Relaxed structures from a DFT study of an O vacancy holding one H in amorphous In-Ga-Zn oxide (In:Ga:Zn = 1:4:1)

They can include metastable forms and reference structures, such as a clean host or a free molecule. Learned potentials proposed many of the starting structures, and made any amorphous part.

A periodic cell (Ga48HIn12O101Zn12, charge -1), relaxed in HSE06:
174
Lattice="12.8583 0 0 0 12.8583 0 0 0 12.8583" pbc="T T T"
O 0.743 7.461 0.033
Ga 1.658 9.287 -0.001
Ga 9.703 2.382 0.243
Ga 11.866 8.18 0.165
Ga 6.149 10.144 0.169
Ga 6.899 6.911 0.269
In 1.682 12.852 0.255
Ga 3.446 5.096 0.462
O 7.454 11.479 0.643
O 5.998 1.115 0.674
O 11.095 6.445 0.68
O 11.244 1.579 0.84
O 8.338 5.782 0.802
Zn 11.635 12.409 0.812
O 4.128 3.389 0.909
O 6.899 8.639 1.018
O 1.473 2.066 1.191
Ga 5.042 12.422 1.239
Zn 7.021 4.358 1.452
Ga 9.015 11.387 1.628
O 3.424 0.384 1.696
O 8.677 2.786 1.733
O 5.087 10.601 1.667
O 6.003 6.109 1.789
O 2.045 8.898 1.774
O 0.474 12.18 1.819
Ga 3.131 2.252 1.95
In 12.548 2.729 1.978
O 11.791 8.779 2.032
O 3.058 5.769 2.225
Zn 7.091 1.542 2.275
Ga 11.34 5.99 2.419
Zn 3.62 9.69 2.4
O 10.568 12.015 2.501
O 11.089 4.181 2.606
Ga 0.618 8.214 2.659
O 8.891 9.774 2.673
O 0.243 6.399 2.856
O 6.484 3.213 3.009
Ga 4.671 6.467 2.962
In 6.894 8.827 3.048
O 8.221 12.821 3.027
O 5.622 0.027 3.171
Ga 9.425 3.549 3.197
Ga 10.383 8.886 3.231
O 10.152 7.037 3.439
O 1.026 3.704 3.508
Ga 1.692 5.413 3.499
O 4.704 8.284 3.48
Ga 0.32 12.854 3.457
O 11.937 1.36 3.583
Ga 10.005 0.474 3.673
O 3.707 2.458 3.722
In 3.737 0.029 3.99
Ga 6.941 12.017 4.104
Ga 5.198 3.522 4.186
O 3.385 10.715 4.151
O 1.818 0.605 4.302
O 0.758 8.796 4.34
O 9.638 2.161 4.432
O 8.614 4.658 4.365
O 4.753 5.296 4.392
O 6.329 10.297 4.448
Ga 8.769 6.426 4.527
O 7.302 7.512 4.584
Zn 1.842 2.523 4.792
Zn 1.558 10.465 4.771
O 12.837 11.68 4.874
O 2.198 6.217 5.095
O 10.68 9.36 5.07
Ga 4.663 9.563 5.09
Zn 11.663 2.507 5.167
O 9.981 12.374 5.314
Ga 11.226 11.048 5.477
O 4.528 0.488 5.909
O 11.066 4.127 5.95
O 7.229 12.507 5.883
O 5.433 3.169 6.057
Zn 9.241 3.407 6.075
In 1.171 7.801 6.108
In 3.979 6.025 6.22
O 9.213 7.053 6.233
O 12.113 7.01 6.32
O 4.379 8.147 6.346
O 12.718 1.649 6.478
Ga 10.672 8.082 6.522
O 2.394 2.695 6.584
O 1.611 9.872 6.611
Ga 4.046 2.033 6.745
O 4.539 10.71 6.671
Ga 5.632 12.178 6.797
Ga 8.866 12.774 6.779
In 7.328 7.514 6.935
O 5.929 5.983 7.013
In 0.396 12.658 7.029
Ga 11.755 5.324 7.115
Ga 6.438 4.208 7.242
O 11.74 11.274 7.249
O 8.229 4.443 7.291
O 9.254 1.574 7.417
O 0.571 4.856 7.646
Ga 2.869 10.721 7.591
O 2.277 12.429 7.728
O 1.98 7.323 7.929
O 6.514 9.185 7.936
O 9.013 11.326 7.933
O 3.583 4.967 8.02
In 0.647 2.802 8.057
Ga 4.75 8.601 8.149
O 10.53 8.786 8.204
O 10.647 5.95 8.44
Ga 10.62 10.58 8.518
O 6.268 12.359 8.492
O 4.265 1.816 8.554
Ga 1.944 5.542 8.677
O 11.536 3.172 8.926
Ga 9.001 5.268 8.939
O 7.748 6.716 8.926
O 3.356 9.551 8.934
Ga 9.966 2.239 8.988
O 5.865 3.878 8.974
O 0.503 0.865 9.121
In 7.44 10.664 9.205
Ga 3.992 3.54 9.299
Zn 5.941 5.854 9.434
O 2.03 3.591 9.534
O 4.772 7.351 9.532
Ga 5.231 0.605 9.594
Ga 1.823 8.317 9.576
O 8.869 3.551 9.719
Ga 2.092 12.846 9.716
O 3.884 12.265 9.808
In 11.261 7.42 9.895
O 0.073 8.828 9.857
O 10.958 11.003 10.248
O 1.481 11.158 10.156
O 10.584 0.967 10.267
O 2.031 6.497 10.277
O 8.26 9.218 10.441
Zn 7.205 3.643 10.683
Zn 11.619 3.992 10.74
O 7.99 12.016 10.724
Ga 12.413 1.111 10.752
H 6.704 5.347 10.807
O 9.388 6.228 10.787
Ga 7.861 7.414 10.803
O 6.124 1.424 10.932
O 12.243 5.802 10.856
Ga 12.735 10.644 10.879
In 3.722 10.732 11.149
O 3.961 3.244 11.159
O 2.25 1.056 11.344
Ga 4.286 7.722 11.294
O 2.689 8.753 11.326
Ga 9.643 12.617 11.316
O 0.095 2.718 11.41
Ga 1.976 2.975 11.363
O 5.27 9.302 11.585
Zn 9.656 9.924 11.563
Ga 0.956 6.071 11.722
O 10.655 8.342 11.693
O 12.652 12.532 11.877
Ga 6.997 0.102 12.118
O 10.268 3.877 12.22
O 5.352 11.845 12.227
O 8.71 1.028 12.354
Ga 5.257 2.566 12.377
O 6.721 3.606 12.53
O 1.853 4.619 12.468
Ga 9.758 5.616 12.521
O 4.405 6.381 12.467
O 12.784 9.874 12.557
O 10.04 11.421 12.774
O 2.582 10.97 12.857

A periodic cell (Ga48HIn12O101Zn12, charge +1), relaxed in r2SCAN:
174
Lattice="12.8583 0 0 0 12.8583 0 0 0 12.8583" pbc="T T T"
O 0.757 7.46 0.007
Ga 9.755 2.353 0.225
Ga 6.772 6.824 0.181
Ga 11.866 8.171 0.203
Ga 6.245 10.224 0.152
In 1.715 12.838 0.288
Ga 3.36 5.076 0.559
O 6.035 1.198 0.66
O 11.159 6.38 0.678
O 7.462 11.55 0.696
O 8.305 5.824 0.774
Zn 11.656 12.339 0.833
O 11.257 1.514 0.862
O 6.831 8.6 0.873
O 4.138 3.417 1.005
O 1.495 2.032 1.204
Ga 5.085 12.454 1.255
Zn 7.067 4.342 1.419
O 5.086 10.585 1.601
O 3.452 0.379 1.707
O 8.667 2.814 1.671
O 5.949 6.072 1.742
Ga 9.054 11.387 1.652
O 2.036 8.91 1.759
O 0.505 12.123 1.825
Ga 3.129 2.248 2.018
In 12.564 2.715 1.978
O 11.816 8.748 2.066
Zn 7.133 1.526 2.305
O 3.007 5.774 2.301
Ga 11.357 5.961 2.441
Zn 3.624 9.691 2.361
O 10.63 11.935 2.549
O 11.095 4.149 2.622
O 8.878 9.72 2.61
Ga 0.649 8.198 2.704
O 0.249 6.382 2.908
O 6.514 3.212 2.988
Ga 4.655 6.445 2.96
In 6.903 8.761 2.954
O 8.283 12.816 3.009
O 5.678 0.012 3.148
Ga 9.413 3.522 3.18
Ga 10.376 8.861 3.226
O 10.142 7.007 3.427
O 4.713 8.269 3.452
Ga 0.348 12.816 3.464
O 11.961 1.326 3.593
O 1.033 3.652 3.565
Ga 1.662 5.378 3.596
Ga 10.076 0.453 3.683
O 3.747 2.411 3.779
In 3.782 0.03 3.998
O 3.413 10.701 4.133
Ga 7.001 11.966 4.069
Ga 5.239 3.499 4.192
O 1.844 0.567 4.322
O 9.659 2.145 4.417
O 8.611 4.614 4.379
O 4.776 5.274 4.387
O 0.842 8.769 4.391
O 6.375 10.248 4.379
Ga 8.764 6.387 4.513
O 7.29 7.477 4.556
Zn 1.593 10.466 4.776
Zn 1.774 2.451 4.901
O 12.856 11.654 4.9
Ga 4.702 9.524 5.028
Zn 11.71 2.55 5.129
O 10.673 9.324 5.064
O 2.167 6.181 5.209
O 10.017 12.351 5.321
Ga 11.239 11.003 5.483
O 7.275 12.503 5.842
O 4.548 0.485 5.937
O 11.094 4.132 5.959
O 5.479 3.181 6.093
Zn 9.271 3.373 6.058
In 3.99 5.95 6.208
O 9.214 6.995 6.234
In 1.204 7.828 6.212
O 4.311 8.127 6.348
O 0.028 1.707 6.384
O 12.136 7.019 6.375
Ga 10.662 8.058 6.525
O 2.491 2.86 6.61
O 4.643 10.705 6.592
Ga 4.075 2.043 6.749
O 1.635 9.947 6.672
Ga 5.714 12.197 6.778
Ga 8.897 12.741 6.777
In 7.34 7.509 6.903
O 5.935 5.945 7.022
In 0.369 12.656 7.016
Ga 11.76 5.319 7.156
Ga 6.481 4.153 7.315
O 8.259 4.382 7.314
O 11.723 11.244 7.275
O 9.289 1.558 7.378
Ga 2.986 10.886 7.442
O 0.607 4.927 7.705
O 2.311 12.546 7.691
O 6.506 9.121 7.958
O 8.96 11.309 7.956
In 0.703 2.83 8.055
Ga 4.705 8.67 8.116
O 3.618 5.152 8.198
O 1.848 7.538 8.198
O 10.448 8.764 8.203
O 10.605 5.934 8.452
Ga 10.566 10.558 8.533
O 6.254 12.33 8.51
O 4.412 1.921 8.552
Ga 1.9 5.693 8.747
Ga 10.015 2.199 8.946
O 11.555 3.191 8.866
O 3.43 9.778 8.881
Ga 8.99 5.193 8.96
O 7.637 6.57 8.981
O 0.458 0.823 9.091
Zn 5.715 5.969 9.127
O 5.911 4.041 9.157
In 7.394 10.608 9.275
Ga 3.971 3.567 9.379
Ga 1.663 9.023 9.441
Ga 5.249 0.625 9.587
O 2.048 3.509 9.559
O 4.776 7.516 9.642
O 8.891 3.47 9.735
Ga 2.045 12.806 9.683
O 3.853 12.346 9.838
In 11.191 7.424 9.909
O 12.745 8.942 9.893
O 1.374 11.033 10.001
O 10.598 0.949 10.237
O 10.822 11.03 10.285
O 8.318 9.103 10.414
O 2.148 6.194 10.498
Ga 12.414 1.092 10.748
Zn 7.261 3.232 10.659
Zn 11.586 3.979 10.697
O 12.258 5.784 10.777
O 9.367 6.174 10.795
Ga 7.84 7.326 10.761
O 7.972 11.956 10.777
O 6.199 1.469 10.893
H 5.709 8.752 10.93
Ga 12.605 10.692 10.94
Ga 3.588 7.182 11.04
In 3.806 10.759 11.126
O 3.915 3.197 11.233
O 2.667 8.811 11.208
O 5.679 9.684 11.206
O 2.148 0.996 11.328
Ga 9.668 12.556 11.269
O 0.049 2.709 11.412
Ga 1.934 2.931 11.4
Zn 9.598 9.869 11.633
Ga 0.848 5.955 11.834
O 10.612 8.294 11.764
O 12.631 12.476 11.85
Ga 7.03 0.146 12.122
O 10.295 3.87 12.219
O 5.349 11.921 12.248
O 8.74 1.047 12.276
O 6.639 3.823 12.373
Ga 5.244 2.655 12.457
Ga 9.761 5.602 12.549
O 4.271 6.384 12.495
O 1.749 4.522 12.623
O 12.758 9.878 12.596
Ga 1.643 9.282 12.832
O 2.584 10.947 12.774
O 10.035 11.395 12.801

A periodic cell (Ga48HIn12O101Zn12, charge +1), relaxed in HSE06:
174
Lattice="12.8583 0 0 0 12.8583 0 0 0 12.8583" pbc="T T T"
Ga 9.75 2.36 0.231
Ga 6.799 6.847 0.205
Ga 11.868 8.163 0.192
Ga 6.244 10.221 0.185
In 1.708 12.841 0.292
Ga 3.35 5.074 0.556
O 6.03 1.196 0.655
O 11.143 6.39 0.682
O 7.464 11.547 0.702
O 8.309 5.823 0.775
Zn 11.648 12.37 0.832
O 11.258 1.541 0.87
O 6.848 8.61 0.922
O 4.121 3.41 0.987
O 1.483 2.03 1.232
Ga 5.078 12.46 1.247
Zn 7.056 4.343 1.404
O 5.061 10.598 1.591
O 3.449 0.381 1.699
O 8.671 2.822 1.679
O 5.935 6.07 1.721
O 2.039 8.909 1.744
Ga 9.055 11.387 1.651
O 0.497 12.143 1.823
Ga 3.13 2.242 2.011
In 12.564 2.713 2.003
O 11.819 8.741 2.059
Zn 7.128 1.536 2.3
O 3.012 5.767 2.305
Ga 11.364 5.969 2.438
Zn 3.628 9.674 2.377
O 10.614 11.963 2.539
O 11.104 4.158 2.615
O 8.896 9.729 2.625
Ga 0.654 8.199 2.688
O 0.256 6.386 2.898
O 6.51 3.22 2.99
Ga 4.661 6.446 2.952
In 6.926 8.77 2.985
O 8.272 12.823 3.023
O 5.665 0.009 3.148
Ga 9.428 3.528 3.178
Ga 10.391 8.863 3.228
O 10.154 7.013 3.434
O 4.725 8.265 3.457
Ga 0.35 12.825 3.465
O 11.965 1.328 3.602
O 1.029 3.667 3.578
Ga 1.664 5.386 3.598
Ga 10.064 0.458 3.687
O 3.75 2.422 3.767
In 3.782 0.022 3.995
O 3.414 10.699 4.139
Ga 6.991 11.98 4.072
Ga 5.235 3.508 4.189
O 1.856 0.573 4.298
O 9.669 2.153 4.413
O 8.634 4.627 4.373
O 4.776 5.283 4.387
O 0.858 8.755 4.377
O 6.371 10.259 4.375
Ga 8.777 6.397 4.518
O 7.302 7.479 4.559
Zn 1.586 10.457 4.775
Zn 1.808 2.457 4.881
O 0.006 11.662 4.898
Ga 4.705 9.527 5.032
O 10.697 9.334 5.064
Zn 11.704 2.533 5.158
O 2.174 6.186 5.213
O 10.019 12.353 5.321
Ga 11.25 11.017 5.482
O 4.552 0.481 5.929
O 7.271 12.494 5.85
O 11.099 4.129 5.978
O 5.476 3.185 6.088
Zn 9.268 3.403 6.052
In 4.001 5.974 6.199
O 9.21 7.024 6.234
In 1.197 7.824 6.199
O 0.016 1.695 6.413
O 12.135 7.022 6.381
O 4.33 8.134 6.353
Ga 10.668 8.068 6.525
O 2.488 2.821 6.612
O 4.638 10.704 6.593
Ga 4.084 2.037 6.744
O 1.642 9.925 6.661
Ga 5.708 12.192 6.779
Ga 8.898 12.744 6.773
In 7.344 7.503 6.918
O 5.939 5.954 7.02
In 0.369 12.663 7.044
Ga 11.76 5.323 7.163
Ga 6.47 4.16 7.312
O 8.246 4.387 7.318
O 11.73 11.256 7.271
O 9.288 1.55 7.387
Ga 2.98 10.865 7.44
O 0.599 4.921 7.72
O 2.301 12.516 7.701
O 8.975 11.311 7.95
O 6.515 9.117 7.96
In 0.701 2.83 8.058
Ga 4.713 8.673 8.124
O 3.612 5.143 8.166
O 1.841 7.544 8.18
O 10.464 8.772 8.199
O 4.433 1.91 8.541
O 10.604 5.938 8.457
Ga 10.581 10.561 8.527
O 6.237 12.306 8.514
Ga 1.911 5.707 8.717
Ga 10.015 2.198 8.948
O 11.558 3.176 8.876
O 3.429 9.771 8.878
Ga 8.989 5.195 8.964
O 7.635 6.569 8.99
O 0.467 0.817 9.096
O 5.897 4.043 9.145
Zn 5.717 5.97 9.126
In 7.422 10.619 9.256
Ga 3.969 3.552 9.364
Ga 1.66 9.019 9.441
O 2.059 3.485 9.544
Ga 5.243 0.61 9.59
O 4.763 7.507 9.635
O 8.884 3.47 9.722
Ga 2.038 12.785 9.698
In 11.203 7.419 9.911
O 12.745 8.928 9.89
O 3.845 12.339 9.861
O 1.354 11.022 9.986
O 10.596 0.948 10.242
O 10.828 11.027 10.276
O 8.296 9.12 10.416
O 2.138 6.198 10.471
Zn 7.25 3.215 10.644
Ga 12.414 1.087 10.744
Zn 11.591 3.974 10.707
O 12.246 5.786 10.793
O 9.362 6.18 10.796
Ga 7.847 7.339 10.761
O 7.976 11.958 10.772
O 6.2 1.453 10.886
Ga 12.602 10.688 10.94
Ga 3.574 7.183 11.03
H 5.702 8.719 11.019
In 3.817 10.756 11.145
O 3.917 3.167 11.215
O 2.659 8.813 11.201
O 2.134 0.986 11.338
O 5.642 9.646 11.287
Ga 9.663 12.565 11.276
O 0.057 2.701 11.398
Ga 1.937 2.922 11.382
Zn 9.612 9.873 11.614
Ga 0.855 5.954 11.818
O 10.618 8.294 11.751
O 12.625 12.475 11.845
Ga 7.028 0.14 12.121
O 10.279 3.871 12.214
O 5.358 11.92 12.249
O 8.737 1.048 12.285
O 6.634 3.808 12.363
Ga 5.238 2.651 12.45
Ga 9.759 5.603 12.545
O 4.232 6.382 12.484
O 1.755 4.519 12.596
O 12.758 9.864 12.585
O 2.563 10.956 12.75
Ga 1.64 9.282 12.822
O 10.03 11.401 12.795
O 0.754 7.452 12.854

A periodic cell (Ga48HIn12O101Zn12, charge +1), relaxed in r2SCAN:
174
Lattice="12.8583 0 0 0 12.8583 0 0 0 12.8583" pbc="T T T"
Ga 1.656 9.259 0.024
O 0.713 7.447 0.066
Ga 6.18 10.203 0.095
O 2.625 10.932 0.066
Ga 9.732 2.379 0.241
Ga 11.839 8.191 0.184
In 1.711 12.824 0.279
Ga 3.414 5.105 0.529
O 6.061 1.244 0.633
O 8.164 5.816 0.698
O 10.999 6.465 0.705
H 7.632 8.064 0.685
O 7.451 11.536 0.675
O 11.264 1.528 0.794
Zn 11.658 12.336 0.85
O 4.156 3.421 0.94
O 6.885 8.615 0.962
O 1.518 2.097 1.216
Ga 5.138 12.457 1.25
O 3.477 0.379 1.676
O 8.716 2.794 1.734
O 5.776 5.913 1.675
O 5.186 10.572 1.669
Ga 9.028 11.433 1.678
O 2.079 8.849 1.79
In 12.549 2.712 1.897
O 0.502 12.189 1.86
Ga 3.189 2.236 1.952
O 11.807 8.814 2.033
Zn 7.266 4.735 2.162
Zn 7.164 1.596 2.27
O 2.965 5.753 2.26
Zn 3.629 9.742 2.324
Ga 11.321 5.997 2.429
O 11.15 4.167 2.636
O 8.875 9.768 2.645
O 10.605 12.015 2.57
Ga 0.622 8.202 2.666
O 0.222 6.387 2.869
Ga 4.602 6.454 2.96
In 6.856 8.913 3.038
O 8.251 12.839 3.037
O 5.644 0.055 3.146
O 6.473 3.18 3.072
Ga 9.505 3.509 3.231
Ga 10.41 8.943 3.243
O 4.722 8.28 3.428
Ga 0.298 0.036 3.486
O 10.219 7.098 3.478
O 11.912 1.419 3.591
Ga 1.617 5.384 3.57
Ga 10.044 0.513 3.738
O 3.688 2.447 3.744
O 0.885 3.679 3.72
O 8.469 4.885 3.805
In 3.745 0.007 3.983
O 3.379 10.701 4.125
Ga 6.956 12.064 4.126
Ga 5.179 3.499 4.229
O 0.715 8.816 4.344
O 1.822 0.586 4.351
O 4.739 5.284 4.392
O 9.53 2.178 4.481
Ga 8.801 6.498 4.499
O 6.298 10.346 4.476
O 7.305 7.566 4.56
Zn 1.537 10.485 4.742
Zn 1.915 2.484 4.868
O 12.82 11.711 4.9
Zn 12.063 2.873 4.961
O 2.176 6.229 5.12
O 10.639 9.376 5.104
Ga 4.638 9.56 5.069
O 9.974 12.376 5.35
Ga 11.222 11.049 5.516
O 4.53 0.424 5.928
O 11.044 4.188 5.877
O 7.227 12.511 5.919
O 5.461 3.122 6.083
In 1.141 7.83 6.127
In 3.957 6.013 6.218
O 9.192 7.001 6.245
Zn 9.471 3.067 6.267
O 12.091 7.028 6.346
O 4.457 8.125 6.321
O 12.762 1.778 6.406
Ga 10.633 8.081 6.543
O 2.481 2.754 6.646
O 1.597 9.899 6.591
O 4.517 10.655 6.726
Ga 4.088 1.977 6.772
In 7.272 7.537 6.844
Ga 5.643 12.118 6.832
Ga 8.864 12.704 6.823
O 5.957 5.899 6.926
In 0.372 12.749 6.967
Ga 11.746 5.332 7.119
Ga 6.534 4.133 7.21
O 8.325 4.319 7.19
O 11.753 11.305 7.287
O 9.314 1.479 7.507
O 0.591 4.883 7.625
Ga 2.803 10.774 7.6
O 2.259 12.497 7.726
O 2.015 7.338 7.928
O 6.549 9.192 7.926
O 9.009 11.27 7.975
In 0.66 2.827 8.077
O 3.671 5.05 8.133
Ga 4.733 8.758 8.094
O 10.483 8.781 8.236
O 10.619 5.942 8.437
Ga 10.645 10.581 8.55
O 6.278 12.306 8.535
O 4.405 1.865 8.572
Ga 1.946 5.56 8.699
O 11.535 3.225 8.905
Ga 8.988 5.21 8.882
O 7.637 6.57 8.881
O 5.953 4.003 9.048
Zn 5.677 5.931 9.027
O 3.313 9.616 8.952
O 0.474 0.897 9.13
Ga 10.039 2.19 9.058
Ga 4.013 3.544 9.336
In 7.451 10.599 9.269
O 2.049 3.615 9.547
O 4.765 7.483 9.491
Ga 5.274 0.594 9.622
Ga 1.814 8.33 9.581
Ga 2.068 0.018 9.707
O 8.887 3.504 9.704
O 3.873 12.331 9.835
In 11.218 7.425 9.903
O 0.062 8.858 9.86
O 1.497 11.181 10.201
O 10.647 0.957 10.322
O 2.024 6.512 10.294
O 10.919 10.995 10.304
Zn 7.198 3.253 10.497
O 8.105 9.108 10.604
Zn 11.6 4.014 10.744
Ga 7.7 7.265 10.715
Ga 12.471 1.116 10.83
O 9.317 6.217 10.777
O 8.035 11.96 10.768
O 6.245 1.488 10.889
O 12.224 5.817 10.855
Ga 12.73 10.643 10.904
In 3.672 10.751 11.135
O 3.952 3.174 11.173
Ga 4.312 7.752 11.272
Ga 9.715 12.564 11.332
O 2.172 1.062 11.356
O 0.085 2.765 11.448
Ga 1.972 2.99 11.388
O 2.695 8.734 11.351
O 5.264 9.345 11.574
Zn 9.573 9.884 11.614
Ga 0.934 6.078 11.731
O 10.631 8.345 11.706
O 12.655 12.499 11.917
Ga 7.057 0.132 12.12
O 10.266 3.896 12.232
O 6.531 4.036 12.152
O 5.375 11.918 12.223
O 8.742 1.044 12.308
O 4.451 6.25 12.314
Ga 5.288 2.695 12.426
O 1.854 4.634 12.486
Ga 9.681 5.621 12.525
Ga 6.452 5.911 12.628
O 12.791 9.876 12.583
O 10.039 11.385 12.83

A periodic cell (Ga48HIn12O101Zn12, charge +1), relaxed in HSE06:
174
Lattice="12.8583 0 0 0 12.8583 0 0 0 12.8583" pbc="T T T"
Ga 1.657 9.262 0.014
O 2.603 10.946 0.039
O 0.713 7.44 0.061
Ga 6.162 10.216 0.116
Ga 9.728 2.385 0.241
Ga 11.844 8.18 0.177
In 1.698 12.829 0.281
Ga 3.408 5.104 0.528
O 6.053 1.248 0.631
O 8.153 5.811 0.683
O 10.984 6.468 0.711
H 7.562 8.036 0.692
O 7.45 11.535 0.677
O 11.266 1.553 0.793
Zn 11.646 12.364 0.847
O 4.14 3.417 0.927
O 6.881 8.647 0.998
O 1.504 2.108 1.24
Ga 5.12 12.472 1.244
O 3.466 0.388 1.671
O 8.724 2.794 1.739
O 5.775 5.918 1.675
O 5.154 10.601 1.661
Ga 9.023 11.431 1.675
O 2.084 8.85 1.773
In 12.544 2.704 1.92
O 0.49 12.215 1.858
Ga 3.18 2.238 1.953
O 11.817 8.801 2.031
Zn 7.267 4.749 2.17
Zn 7.159 1.607 2.267
O 2.968 5.744 2.266
Zn 3.635 9.725 2.348
Ga 11.329 5.999 2.427
O 11.158 4.17 2.634
O 10.583 12.043 2.557
Ga 0.635 8.194 2.652
O 8.891 9.77 2.654
O 0.232 6.382 2.86
Ga 4.602 6.451 2.958
O 8.235 12.841 3.049
O 6.482 3.19 3.085
In 6.879 8.906 3.064
O 5.628 0.057 3.15
Ga 9.513 3.514 3.226
Ga 10.424 8.94 3.241
O 4.736 8.275 3.433
Ga 0.301 0.044 3.49
O 10.234 7.1 3.485
O 11.914 1.419 3.599
Ga 1.619 5.381 3.578
Ga 10.027 0.516 3.741
O 3.694 2.461 3.736
O 0.885 3.683 3.747
O 8.493 4.901 3.792
In 3.745 12.855 3.985
O 3.379 10.698 4.137
Ga 6.941 12.073 4.128
Ga 5.178 3.505 4.228
O 1.837 0.588 4.325
O 0.752 8.791 4.332
O 4.741 5.289 4.394
O 9.536 2.185 4.475
Ga 8.817 6.504 4.504
O 6.293 10.349 4.463
O 7.325 7.57 4.573
Zn 1.529 10.472 4.75
Zn 1.936 2.478 4.871
O 12.829 11.718 4.902
Zn 12.077 2.875 4.975
O 2.185 6.22 5.128
O 10.67 9.385 5.098
Ga 4.641 9.56 5.073
O 9.971 12.375 5.349
Ga 11.231 11.063 5.515
O 4.534 0.42 5.926
O 11.049 4.18 5.898
O 7.223 12.496 5.926
O 5.467 3.126 6.079
In 1.148 7.816 6.121
In 3.967 6.023 6.214
O 9.201 7.024 6.245
Zn 9.466 3.066 6.27
O 12.099 7.027 6.348
O 4.449 8.128 6.324
O 12.785 1.775 6.417
Ga 10.65 8.089 6.537
O 1.596 9.875 6.59
O 2.493 2.737 6.653
O 4.514 10.651 6.727
Ga 4.103 1.976 6.769
Ga 5.636 12.112 6.836
Ga 8.863 12.699 6.821
O 5.961 5.91 6.925
In 7.288 7.53 6.861
In 0.365 12.757 6.999
Ga 11.747 5.335 7.125
Ga 6.529 4.142 7.208
O 8.318 4.319 7.19
O 11.747 11.324 7.284
O 9.316 1.47 7.509
O 0.584 4.878 7.642
Ga 2.794 10.754 7.596
O 2.243 12.468 7.736
O 2.008 7.337 7.924
O 6.553 9.181 7.926
O 9.011 11.27 7.976
In 0.659 2.83 8.084
O 3.673 5.052 8.12
Ga 4.737 8.753 8.095
O 10.511 8.787 8.226
O 10.622 5.943 8.444
Ga 10.65 10.582 8.545
O 6.257 12.281 8.543
O 4.429 1.86 8.563
Ga 1.954 5.562 8.686
O 11.535 3.209 8.912
Ga 8.991 5.209 8.883
O 7.641 6.563 8.88
O 3.315 9.608 8.947
O 5.944 4.007 9.036
Zn 5.679 5.936 9.026
O 0.478 0.897 9.13
Ga 10.036 2.186 9.061
Ga 4.012 3.534 9.323
In 7.459 10.602 9.263
O 2.059 3.607 9.533
O 4.772 7.489 9.499
Ga 5.267 0.584 9.627
Ga 1.816 8.323 9.579
Ga 2.057 0.003 9.721
O 8.879 3.501 9.69
In 11.23 7.423 9.904
O 0.067 8.843 9.861
O 3.861 12.335 9.86
O 1.485 11.17 10.195
O 10.643 0.952 10.326
O 2.017 6.508 10.281
O 10.927 10.988 10.294
Zn 7.185 3.246 10.482
O 8.111 9.114 10.582
Ga 7.705 7.274 10.71
Ga 12.47 1.115 10.828
Zn 11.602 4.016 10.75
O 9.312 6.221 10.778
O 8.033 11.961 10.766
O 6.243 1.478 10.886
O 12.223 5.821 10.861
Ga 12.727 10.633 10.903
In 3.671 10.749 11.141
O 3.95 3.15 11.157
Ga 4.322 7.758 11.279
O 2.7 8.73 11.349
Ga 9.702 12.572 11.338
O 2.151 1.059 11.363
O 0.09 2.763 11.428
Ga 1.973 2.987 11.373
O 5.255 9.355 11.593
Zn 9.586 9.882 11.599
Ga 0.938 6.078 11.721
O 10.643 8.342 11.697
O 12.652 12.502 11.915
Ga 7.054 0.13 12.123
O 6.511 4.037 12.134
O 10.249 3.9 12.225
O 5.378 11.925 12.227
O 8.737 1.049 12.312
O 4.444 6.255 12.321
Ga 5.279 2.695 12.419
O 1.864 4.636 12.466
Ga 9.674 5.624 12.522
Ga 6.444 5.901 12.622
O 12.793 9.862 12.574
O 10.031 11.391 12.822
